Relaxed structures from a DFT study of the etch step (*Si)2(*SiH)SiH + HCl(g) → (*Si)(*SiH)SiHCl + *SiH (HCl breaking the Si-Si back bond; biaxially strained by -2%) on Si(100)-(2×1), with one H on each dimer atom

They can include metastable forms, forms that only their symmetry keeps from distorting, and reference structures, such as a clean host or a free molecule. Many lattices were held, and may come from another functional. Learned potentials proposed many of the starting structures, and made any amorphous part.

A slab (1 Cl, 25 H and 56 Si atoms), relaxed in r2SCAN+rVV10 with the first 32 atoms held:
82
Lattice="10.6541 0 0 0 10.6541 0 0 0 25" pbc="T T F"
H 0.79 0.79 6.005
H 6.115 0.787 6
H 1.874 1.874 6.005
H 7.203 1.876 6
H 3.453 3.453 6.005
H 8.778 3.451 6
H 4.537 4.537 6.005
H 9.867 4.54 6
H 0.787 6.115 6
H 6.117 6.117 6.005
H 1.876 7.203 6
H 7.201 7.201 6.005
H 3.451 8.778 6
H 8.78 8.78 6.005
H 4.54 9.867 6
H 9.864 9.864 6.005
Si 0 0 6.928
Si 5.327 0 6.928
Si 2.663 2.663 6.928
Si 7.99 2.663 6.928
Si 0 5.327 6.928
Si 5.327 5.327 6.928
Si 2.663 7.99 6.928
Si 7.99 7.99 6.928
Si 3.995 1.332 8.287
Si 9.322 1.332 8.287
Si 1.332 3.995 8.287
Si 6.659 3.995 8.287
Si 3.995 6.659 8.287
Si 9.322 6.659 8.287
Si 1.332 9.322 8.287
Si 6.659 9.322 8.287
Si 7.967 0.026 9.662
Si 5.351 2.649 9.664
Si 10.637 2.68 9.655
Si 7.98 5.321 9.654
Si 2.644 5.354 9.665
Si 0.037 7.967 9.662
Si 5.302 8.009 9.677
Si 2.698 10.609 9.674
Si 9.337 9.326 10.946
Si 1.346 1.324 10.952
Si 4.01 4.016 10.968
Si 6.636 6.655 10.998
Si 6.652 1.334 11.113
Si 9.282 3.989 11.057
Si 1.343 6.659 11.126
Si 3.991 9.288 11.16
Si 2.675 2.675 12.277
Si 8 8.011 12.284
Si 0.023 10.645 12.293
Si 5.315 5.316 12.374
Si 10.579 5.334 12.442
Si 5.315 0.02 12.536
Si 8.009 2.659 12.512
Si 2.674 7.937 12.62
Si 1.293 3.917 13.662
Si 9.43 1.281 13.779
Si 3.919 1.438 13.806
Si 6.649 4.056 13.817
Si 9.271 6.752 13.775
Si 6.779 9.321 13.767
Si 1.281 9.404 13.82
Si 4.124 6.58 13.951
H 2.188 4.879 14.346
Si 0.491 2.223 15.046
Si 7.555 5.84 15.044
Si 5.915 7.596 15.037
Si 10.182 8.486 15.049
Si 8.512 10.207 15.037
Si 2.178 0.519 15.06
Si 5.011 3.026 15.124
Si 3.948 5.045 15.785
H 2.581 0.133 16.444
H 5.58 2.406 16.359
H 0.047 2.635 16.405
H 7.968 5.456 16.425
H 5.555 8.01 16.424
H 10.561 8.071 16.43
H 8.093 10.604 16.413
H 4.958 5.556 16.76
Cl 2.26 4.97 16.994

A slab (1 Cl, 25 H and 56 Si atoms), relaxed in r2SCAN+rVV10 with the first 32 atoms held:
82
Lattice="10.6541 0 0 0 10.6541 0 0 0 25" pbc="T T F"
H 0.79 0.79 6.005
H 6.115 0.787 6
H 1.874 1.874 6.005
H 7.203 1.876 6
H 3.453 3.453 6.005
H 8.778 3.451 6
H 4.537 4.537 6.005
H 9.867 4.54 6
H 0.787 6.115 6
H 6.117 6.117 6.005
H 1.876 7.203 6
H 7.201 7.201 6.005
H 3.451 8.778 6
H 8.78 8.78 6.005
H 4.54 9.867 6
H 9.864 9.864 6.005
Si 0 0 6.928
Si 5.327 0 6.928
Si 2.663 2.663 6.928
Si 7.99 2.663 6.928
Si 0 5.327 6.928
Si 5.327 5.327 6.928
Si 2.663 7.99 6.928
Si 7.99 7.99 6.928
Si 3.995 1.332 8.287
Si 9.322 1.332 8.287
Si 1.332 3.995 8.287
Si 6.659 3.995 8.287
Si 3.995 6.659 8.287
Si 9.322 6.659 8.287
Si 1.332 9.322 8.287
Si 6.659 9.322 8.287
Si 7.968 0.022 9.664
Si 5.349 2.64 9.663
Si 10.631 2.687 9.664
Si 8.015 5.304 9.663
Si 2.639 5.35 9.664
Si 0.023 7.966 9.663
Si 5.305 8.013 9.663
Si 2.687 10.631 9.664
Si 1.332 1.333 10.961
Si 3.993 3.995 10.961
Si 6.661 6.659 10.961
Si 9.321 9.319 10.962
Si 6.659 1.332 11.115
Si 9.325 3.997 11.118
Si 1.33 6.657 11.118
Si 3.995 9.32 11.116
Si 2.663 2.664 12.303
Si 5.327 5.327 12.295
Si 7.994 7.986 12.305
Si 0.001 10.652 12.296
Si 7.989 2.667 12.528
Si 10.652 5.329 12.54
Si 2.662 7.988 12.532
Si 5.329 10.652 12.529
Si 9.382 1.258 13.79
Si 3.932 1.399 13.797
Si 1.405 3.935 13.808
Si 6.59 4.065 13.794
Si 4.065 6.59 13.796
Si 9.254 6.725 13.814
Si 6.726 9.252 13.799
Si 1.26 9.387 13.798
Si 2.189 0.473 15.044
Si 0.489 2.163 15.023
Si 4.85 3.143 15.046
Si 5.807 7.507 15.047
Si 8.471 10.172 15.048
Si 3.16 4.843 15.053
Si 7.499 5.808 15.052
Si 10.17 8.479 15.055
H 2.574 0.086 16.431
H 0.081 2.524 16.422
H 5.251 2.745 16.426
H 2.779 5.244 16.436
H 7.877 5.402 16.435
H 5.405 7.906 16.427
H 10.574 8.103 16.438
H 8.072 10.579 16.426
H 0.076 4.189 17.204
Cl 0.013 5.303 17.844

A slab (1 Cl, 25 H and 56 Si atoms), relaxed in r2SCAN+rVV10 with the first 32 atoms held:
82
Lattice="10.6541 0 0 0 10.6541 0 0 0 25" pbc="T T F"
H 0.79 0.79 6.005
H 6.115 0.787 6
H 1.874 1.874 6.005
H 7.203 1.876 6
H 3.453 3.453 6.005
H 8.778 3.451 6
H 4.537 4.537 6.005
H 9.867 4.54 6
H 0.787 6.115 6
H 6.117 6.117 6.005
H 1.876 7.203 6
H 7.201 7.201 6.005
H 3.451 8.778 6
H 8.78 8.78 6.005
H 4.54 9.867 6
H 9.864 9.864 6.005
Si 0 0 6.928
Si 5.327 0 6.928
Si 2.663 2.663 6.928
Si 7.99 2.663 6.928
Si 0 5.327 6.928
Si 5.327 5.327 6.928
Si 2.663 7.99 6.928
Si 7.99 7.99 6.928
Si 3.995 1.332 8.287
Si 9.322 1.332 8.287
Si 1.332 3.995 8.287
Si 6.659 3.995 8.287
Si 3.995 6.659 8.287
Si 9.322 6.659 8.287
Si 1.332 9.322 8.287
Si 6.659 9.322 8.287
Si 7.969 0.023 9.663
Si 5.35 2.641 9.664
Si 10.631 2.686 9.664
Si 8.013 5.304 9.664
Si 2.641 5.351 9.664
Si 0.025 7.967 9.664
Si 5.303 8.013 9.664
Si 2.686 10.63 9.664
Si 1.331 1.33 10.962
Si 3.997 3.998 10.962
Si 6.656 6.657 10.962
Si 9.324 9.322 10.961
Si 6.659 1.331 11.115
Si 9.323 3.996 11.116
Si 1.334 6.66 11.119
Si 3.992 9.319 11.118
Si 2.663 2.665 12.296
Si 5.323 5.331 12.306
Si 7.991 7.989 12.295
Si 0.001 10.652 12.304
Si 7.989 2.664 12.53
Si 0.001 5.328 12.531
Si 2.665 7.987 12.543
Si 5.328 10.649 12.527
Si 9.386 1.263 13.798
Si 3.936 1.403 13.79
Si 1.404 3.93 13.798
Si 6.591 4.063 13.799
Si 4.064 6.59 13.818
Si 9.253 6.726 13.795
Si 6.727 9.25 13.794
Si 1.258 9.382 13.81
Si 2.173 0.501 15.022
Si 0.474 2.19 15.043
Si 4.847 3.143 15.048
Si 7.512 5.808 15.047
Si 8.466 10.172 15.046
Si 3.148 4.836 15.057
Si 5.82 7.507 15.053
Si 10.156 8.473 15.053
H 2.582 0.144 16.423
H 0.09 2.576 16.431
H 5.245 2.735 16.427
H 2.745 5.208 16.442
H 7.914 5.409 16.427
H 5.447 7.912 16.437
H 10.534 8.072 16.437
H 8.063 10.57 16.426
H 2.578 9.161 17.188
Cl 2.644 8.022 17.784
